Relaxed structures from a DFT study of interstitial H near the interface of monoclinic HfO2(001) on amorphous SiO2

They can include metastable forms and reference structures, such as a clean host or a free molecule. Learned potentials proposed many of the starting structures, and made any amorphous part.

A periodic cell (HHf100O356Si78, net moment 1 μB), relaxed in HSE06:
535
Lattice="11.5873 11.5557 0 -11.3424 11.5557 0 0 0 26.6217" pbc="T T T"
O -0.966 1.832 0.109
O 0.528 4.082 0.056
O 2.878 8.646 0.092
O -3.524 8.838 0.106
O 7.942 8.84 0.108
O -8.011 11.326 0.095
O 3.454 11.326 0.096
O -0.844 13.387 0.109
O 0.651 15.638 0.056
O 3.001 20.202 0.091
O 1.18 6.738 0.214
O 1.303 18.294 0.213
O -5.186 15.71 0.313
O 6.28 15.71 0.313
O -1.829 5.299 0.527
O 0.59 9.31 0.513
O -8.561 13.856 0.516
O 2.904 13.856 0.516
O -1.706 16.854 0.528
O 0.712 20.865 0.513
O -3.886 11.817 0.621
O 7.579 11.818 0.622
Hf -5.775 11.408 0.679
Hf 5.689 11.409 0.682
O -6.01 7.022 0.758
O 5.455 7.022 0.759
Hf 3.669 18.342 0.949
Hf 3.547 6.786 0.951
Hf -1.466 9.018 0.974
Hf -1.343 20.573 0.975
Hf 0.785 2.235 1.225
Hf 0.907 13.791 1.225
Hf -3.707 4.49 1.253
Hf -3.585 16.046 1.253
Hf -2.219 12.348 1.409
Hf 9.246 12.349 1.41
Hf -6.617 14.752 1.394
Hf 4.849 14.753 1.394
Hf 0.129 5.589 1.587
Hf -9.058 10.101 1.554
Hf 2.406 10.101 1.554
Hf 0.252 17.145 1.587
Hf -4.644 7.996 1.678
Hf 6.821 7.996 1.679
O 3.617 4.907 1.763
O -10.147 11.873 1.782
O 1.318 11.873 1.782
O -3.031 14.245 1.818
O 8.434 14.245 1.819
O 3.739 16.463 1.762
O -5.611 9.735 1.889
O 5.854 9.735 1.89
O -0.836 7.356 2.007
O -0.713 18.911 2.007
O -1.338 10.694 2.4
O 10.127 10.694 2.4
O -5.872 13.008 2.364
O 5.593 13.008 2.365
O 0.908 3.779 2.545
O -3.721 6.17 2.465
O 1.031 15.334 2.545
O -3.599 17.726 2.466
O -8.181 8.359 2.568
O 3.284 8.359 2.568
O -0.642 1.748 2.741
O -2.848 8.671 2.72
O 8.617 8.671 2.721
O -0.52 13.304 2.741
O 1.675 6.272 2.825
O -7.61 10.964 2.786
O 3.856 10.965 2.786
O -5.039 15.577 2.83
O 6.426 15.577 2.83
O 1.797 17.828 2.825
O -1.139 5.119 3.23
O -7.799 14.412 3.229
O 3.666 14.412 3.229
O -1.016 16.674 3.23
O 1.248 9.74 3.272
O -3.199 12.116 3.285
O 8.266 12.116 3.286
O 1.371 21.296 3.271
O -5.578 7.584 3.491
O 5.888 7.584 3.492
Hf 2.621 4.621 3.698
Hf -1.971 6.971 3.711
Hf -6.629 9.351 3.747
Hf 4.837 9.352 3.748
Hf -11.127 11.559 3.655
Hf 0.338 11.559 3.655
Hf -4.196 13.849 3.69
Hf 7.269 13.849 3.691
Hf 2.743 16.177 3.697
Hf -1.848 18.527 3.712
Hf -7.372 12.612 4.032
Hf 4.093 12.612 4.032
Hf 1.769 7.934 4.132
Hf -2.799 10.303 4.1
Hf 8.666 10.303 4.101
Hf 1.892 19.49 4.132
Hf -0.606 3.356 4.159
Hf -5.149 5.693 4.178
Hf -0.484 14.911 4.159
Hf -5.026 17.248 4.178
O -9.406 12.348 4.412
O 2.059 12.348 4.413
O -2.609 3.041 4.511
O 4.322 5.392 4.483
O -4.81 10.032 4.46
O 6.655 10.032 4.461
O -2.486 14.596 4.511
O 4.444 16.947 4.483
O -0.238 7.561 4.568
O -0.116 19.116 4.568
O -0.92 10.558 5.047
O 10.545 10.558 5.047
O -5.48 12.876 5.036
O 5.985 12.876 5.037
O 1.307 3.641 5.103
O -3.248 5.935 5.119
O 1.429 15.196 5.103
O -3.125 17.49 5.119
O -7.822 8.254 5.159
O 3.644 8.254 5.16
O -0.31 1.47 5.338
O -7.085 10.724 5.349
O -0.187 13.026 5.338
O 2.068 6.079 5.416
O -2.51 8.387 5.373
O 4.38 10.724 5.35
O -4.736 15.337 5.388
O 6.729 15.337 5.388
O 2.191 17.635 5.416
O -2.387 19.943 5.373
O 1.364 8.973 5.92
O -3.184 11.302 5.924
O 8.281 11.302 5.925
O -7.746 13.604 5.902
O 3.719 13.604 5.903
O 1.486 20.529 5.919
O -0.966 4.386 5.958
O -0.843 15.941 5.958
O -5.507 6.596 6.05
O 5.958 6.596 6.051
Hf 1.595 1.741 6.285
Hf -2.982 4.058 6.348
Hf -0.61 8.622 6.343
Hf -5.181 10.963 6.295
Hf 6.284 10.963 6.296
Hf 1.718 13.296 6.285
Hf -2.859 15.614 6.348
Hf -0.488 20.178 6.343
Hf 3.93 6.36 6.377
Hf 4.053 17.915 6.377
Hf -8.357 9.657 6.745
Hf 3.108 9.657 6.746
Hf -1.438 11.977 6.712
Hf 10.027 11.977 6.712
Hf -6.024 14.31 6.719
Hf 5.441 14.31 6.719
Hf 0.774 5.067 6.79
Hf -3.764 7.35 6.792
Hf 0.897 16.623 6.79
Hf -3.641 18.906 6.793
O -9.327 11.447 7.041
O 2.138 11.447 7.042
O 4.368 4.536 7.143
O -4.748 9.126 7.103
O 6.717 9.126 7.104
O -2.371 13.793 7.134
O 9.094 13.793 7.134
O 4.49 16.091 7.143
O -0.148 6.858 7.237
O -0.026 18.414 7.238
O -0.586 10.28 7.644
O -0.464 21.835 7.644
O 1.651 3.356 7.713
O -5.135 12.607 7.658
O 6.33 12.607 7.659
O 1.773 14.911 7.713
O -2.893 5.657 7.77
O -7.464 7.96 7.766
O 4.001 7.96 7.767
O -2.771 17.212 7.771
O 0.105 1.29 7.949
O -6.678 10.519 7.931
O 4.787 10.519 7.932
O 0.227 12.846 7.949
O 2.451 5.917 8.04
O -2.109 8.193 8.034
O -4.32 15.181 7.994
O 7.145 15.181 7.994
O 2.573 17.472 8.04
O -1.986 19.748 8.034
O 2.01 9.302 8.508
O -2.516 11.638 8.518
O 8.949 11.638 8.518
O -7.062 13.988 8.537
O 4.403 13.988 8.538
O 2.132 20.858 8.507
O -0.309 4.708 8.618
O -0.186 16.263 8.618
O -4.798 7.035 8.679
O 6.667 7.035 8.68
Hf -5.796 8.807 8.939
Hf 5.669 8.807 8.94
Hf -10.376 11.114 8.874
Hf 1.089 11.113 8.874
Hf -3.431 13.428 8.902
Hf 8.034 13.428 8.902
Hf 3.324 4.208 8.974
Hf 3.447 15.763 8.974
Hf -1.232 6.512 9.068
Hf -1.11 18.067 9.069
Hf -6.64 12.153 9.285
Hf 4.825 12.153 9.286
Hf 0.159 2.894 9.374
Hf -4.364 5.206 9.437
Hf -2.086 9.832 9.358
Hf 9.379 9.832 9.359
Hf 0.282 14.45 9.374
Hf -4.242 16.762 9.437
Hf 2.491 7.554 9.454
Hf 2.613 19.11 9.454
O -4.072 9.536 9.729
O 7.393 9.536 9.73
O -8.636 11.814 9.664
O 2.829 11.814 9.665
O -1.827 2.438 9.87
O 0.529 7.101 9.924
O -1.705 13.994 9.87
O -6.247 16.449 9.863
O 5.218 16.448 9.863
O 0.651 18.657 9.923
O -0.208 10.134 10.201
O -0.086 21.69 10.201
O 2.021 3.181 10.305
O -4.755 12.399 10.252
O 6.71 12.399 10.254
O 2.143 14.736 10.305
O -2.502 5.376 10.396
O -7.039 7.738 10.39
O 4.427 7.738 10.39
O -2.38 16.932 10.397
O 0.466 0.992 10.547
O -6.326 10.229 10.511
O 5.14 10.229 10.513
O 0.589 12.547 10.547
O -4.005 14.847 10.531
O 7.46 14.847 10.532
O 2.835 5.601 10.636
O 2.957 17.156 10.636
O -1.77 7.912 10.731
O -1.647 19.467 10.731
O 2.112 8.831 11.108
O -2.494 10.95 11.137
O 8.971 10.95 11.137
O -7.025 13.177 11.066
O 4.44 13.177 11.066
O 2.233 20.386 11.107
O -0.212 3.869 11.253
O -0.09 15.425 11.253
O -4.749 6.118 11.517
Hf -9.021 12.765 11.525
Hf 2.444 12.765 11.525
O -4.626 17.674 11.518
Hf -2.248 3.624 11.586
Hf 4.711 5.923 11.627
Hf -4.402 10.456 11.602
Hf 7.063 10.456 11.604
Hf -2.125 15.18 11.586
Hf 4.833 17.478 11.627
Hf 0.116 8.246 11.712
Hf 0.238 19.801 11.711
Hf -0.708 11.53 11.831
Hf 10.757 11.53 11.832
Hf -5.214 13.754 11.793
Hf 6.252 13.754 11.794
Hf -7.612 9.463 11.896
Hf 3.854 9.464 11.898
Hf 1.553 4.591 12.031
Hf 1.676 16.146 12.032
O -8.444 11.137 12.34
O 3.022 11.138 12.341
Hf -3.053 7.03 12.388
O -3.941 8.757 12.376
O 7.525 8.757 12.376
Hf -2.93 18.585 12.388
O -6.333 15.413 12.489
O 5.132 15.412 12.491
O 1.463 6.867 12.573
O 1.585 18.423 12.573
O -0.449 9.833 12.708
O -0.326 21.389 12.707
O 2.541 2.89 12.845
O -1.708 13.202 12.796
O 9.758 13.202 12.796
O 2.664 14.445 12.845
O -4.14 12.226 12.875
O 7.326 12.226 12.877
O -7.46 7.704 12.996
O 4.005 7.704 12.997
O -3.729 14.624 13.039
O 7.737 14.624 13.04
O -2.118 4.942 13.085
O -6.012 10.506 13.082
O 5.456 10.506 13.085
O -1.995 16.496 13.088
O -0.98 7.065 13.177
O -10.652 12.205 13.153
O 0.813 12.204 13.153
O -0.858 18.62 13.177
O 3.287 5.386 13.272
O 3.409 16.942 13.272
Si -7.346 14.664 13.541
Si 4.119 14.662 13.542
Si 2.716 6.878 13.589
O -6.564 13.156 13.596
O 4.902 13.155 13.598
Si -3.096 13.257 13.642
Si 8.37 13.258 13.644
Si 2.839 18.433 13.589
O 0.47 4.774 13.652
O 0.593 16.329 13.652
Si -0.881 5.576 13.937
Si -0.757 17.131 13.938
Si -6.315 11.608 14.229
Si 5.155 11.608 14.233
O 1.601 9.818 14.269
O 1.723 21.375 14.268
O -3.387 6.928 14.367
O -3.266 18.482 14.368
Si -10.643 11.277 14.466
Si 0.823 11.277 14.466
O 2.302 7.402 15.064
O -0.681 11.013 15.06
O 10.782 11.013 15.057
O -7.548 11.059 15.071
O 3.921 11.057 15.073
O -7.448 15.069 15.056
O 4.013 15.066 15.057
O 2.425 18.958 15.064
O -3.148 13.232 15.264
O 8.319 13.234 15.266
O -5.209 11.801 15.377
O 6.258 11.805 15.383
O -1.06 5.368 15.536
Si 1.615 8.795 15.537
O -0.932 16.927 15.538
Si 1.737 20.351 15.536
O -2.498 9.102 15.569
O 8.967 9.101 15.57
O -9.837 11.955 15.72
O 1.631 11.955 15.718
Si -3.233 7.654 15.778
Si -3.111 19.209 15.779
O 0.072 8.644 15.964
Si -1.11 9.769 16.016
O 0.194 20.2 15.962
Si -0.987 21.324 16.014
Si -4.457 12.935 16.227
Si 7.011 12.941 16.231
Si -8.569 11.123 16.302
Si 2.898 11.122 16.302
O -4.69 7.849 16.425
O 6.775 7.849 16.427
O -5.346 14.288 16.436
O 6.12 14.293 16.434
Si -6.738 15.134 16.49
Si 4.727 15.134 16.489
O -9.006 9.593 16.677
O 2.46 9.593 16.677
O 4.775 5.152 16.783
O 4.894 16.709 16.778
O -2.428 6.879 16.983
O -2.307 18.433 16.984
Si -1.205 5.833 17.073
Si -1.081 17.392 17.075
O -1.225 10.323 17.511
O 10.242 10.324 17.509
O -7.814 14.519 17.512
O 3.654 14.519 17.515
O 0.162 6.544 17.563
O -7.936 11.875 17.568
O 3.529 11.875 17.569
O 0.283 18.108 17.568
O -6.887 7.701 17.66
O 4.578 7.705 17.658
O -4.139 12.317 17.683
O 7.328 12.332 17.693
Si -5.379 8.307 17.792
Si 6.085 8.315 17.791
Si 4.205 6.146 17.933
O -5.148 9.893 17.884
O 6.32 9.901 17.874
Si 4.324 17.699 17.932
O 2.628 5.991 18.133
O 2.747 17.545 18.13
O -1.444 4.671 18.221
O -1.315 16.228 18.222
Si -8.267 13.244 18.374
Si 3.199 13.244 18.375
O 1.503 1.708 18.703
Si -4.431 11.079 18.715
Si 7.035 11.084 18.713
O 1.627 13.264 18.702
Si 1.204 6.362 18.774
Si 1.327 17.922 18.777
Si -1.398 10.591 19.078
Si 10.068 10.588 19.076
O -4.808 7.685 19.189
O 6.653 7.701 19.193
O 4.983 5.663 19.261
H -3.326 14.333 19.314
O 5.1 17.21 19.259
O -2.995 10.695 19.374
O 8.471 10.693 19.37
O -0.602 11.938 19.451
O 10.864 11.934 19.453
O 1.324 7.718 19.624
O 1.455 19.277 19.626
Si -0.751 4.377 19.689
O 0.655 5.181 19.727
O -7.364 13.285 19.694
O 4.1 13.281 19.696
Si -0.627 15.935 19.693
O 0.777 16.742 19.731
Si 0.389 1.468 19.856
O -0.713 9.393 19.93
O -5.509 11.396 19.872
O 5.956 11.392 19.87
Si 0.513 13.024 19.857
O -0.589 20.945 19.926
O -0.44 2.834 20
O -0.309 14.393 20.007
Si -5.323 6.426 20.057
Si 6.141 6.44 20.062
O -4.087 5.444 20.325
O -3.96 17.021 20.333
Si 0.731 8.917 20.498
O -9.64 10.125 20.457
O 1.826 10.12 20.457
Si 0.855 20.475 20.497
Si -6.518 12.347 20.688
Si 4.947 12.341 20.688
O -1.672 4.86 20.93
O -1.548 16.42 20.934
O -10.153 12.554 21.206
O 1.313 12.55 21.205
O -6.002 6.823 21.483
O 5.458 6.832 21.486
O -5.507 13.279 21.518
O 5.958 13.272 21.519
Si -3.138 5.009 21.556
Si -9.261 11.236 21.588
Si 2.205 11.232 21.587
O -7.658 11.547 21.555
O 3.808 11.542 21.555
Si -3.013 16.575 21.561
O -6.117 15.759 21.991
O 5.35 15.753 21.993
O 0.68 20.033 22.05
O 0.557 8.475 22.05
O 7.873 15.147 22.153
O -3.595 15.16 22.16
Si -5.095 14.564 22.379
Si 6.372 14.557 22.379
Si 5.032 5.707 22.568
Si 5.156 17.257 22.567
O -3.172 6.19 22.688
O -3.043 17.753 22.695
O -9.742 10.604 23.022
O 1.723 10.601 23.022
O 3.541 5.829 23.109
O 3.663 17.381 23.106
Si 0.752 9.327 23.408
Si 0.875 20.885 23.408
O -5.465 5.842 23.855
O -0.683 9.809 23.948
O -5.285 14.034 23.906
O 6.182 14.031 23.907
O -5.341 17.399 23.854
O -0.561 21.366 23.948
Si -4.07 6.609 23.987
Si -3.947 18.167 23.991
O -4.346 8.171 24.251
O 7.117 8.173 24.255
O -1.204 12.25 24.335
O 10.261 12.251 24.335
O -0.226 2.979 24.422
O 1.706 4.674 24.364
O -0.104 14.534 24.422
O 1.828 16.23 24.364
O -3.179 10.408 24.494
O 8.286 10.409 24.495
Si 3.215 5.174 24.562
O 1.337 8.405 24.598
O -7.812 12.988 24.592
O 3.654 12.987 24.593
Si 3.337 16.728 24.561
O 1.46 19.962 24.597
O -0.756 5.493 24.761
Si -1.652 10.76 24.8
Si 9.813 10.761 24.801
O -0.635 17.048 24.762
Si -6.536 13.988 24.903
Si 4.929 13.987 24.903
O -7.204 15.445 24.932
O 4.261 15.444 24.93
Si 0.331 4.353 25.069
Si 0.453 15.909 25.069
Si -0.368 1.607 25.213
Si -0.245 13.162 25.212
O -3.317 6.03 25.302
Si -4.186 9.414 25.293
Si 7.278 9.416 25.296
O -3.197 17.586 25.308
O 3.444 6.216 25.713
O -5.514 10.2 25.715
O 5.95 10.202 25.717
O -10.209 12.63 25.68
O 1.256 12.63 25.68
O 3.567 17.771 25.711
Si -1.78 6.21 25.777
Si -1.658 17.765 25.779
O -1.32 7.715 26.013
Si -8.574 12.652 25.985
Si 2.891 12.652 25.985
O -1.197 19.27 26.013
Si 1.381 8.217 26.195
Si 1.504 19.773 26.195
O -1.49 10.758 26.417
O 9.975 10.758 26.418
O -6.134 13.387 26.373
O 5.331 13.387 26.374
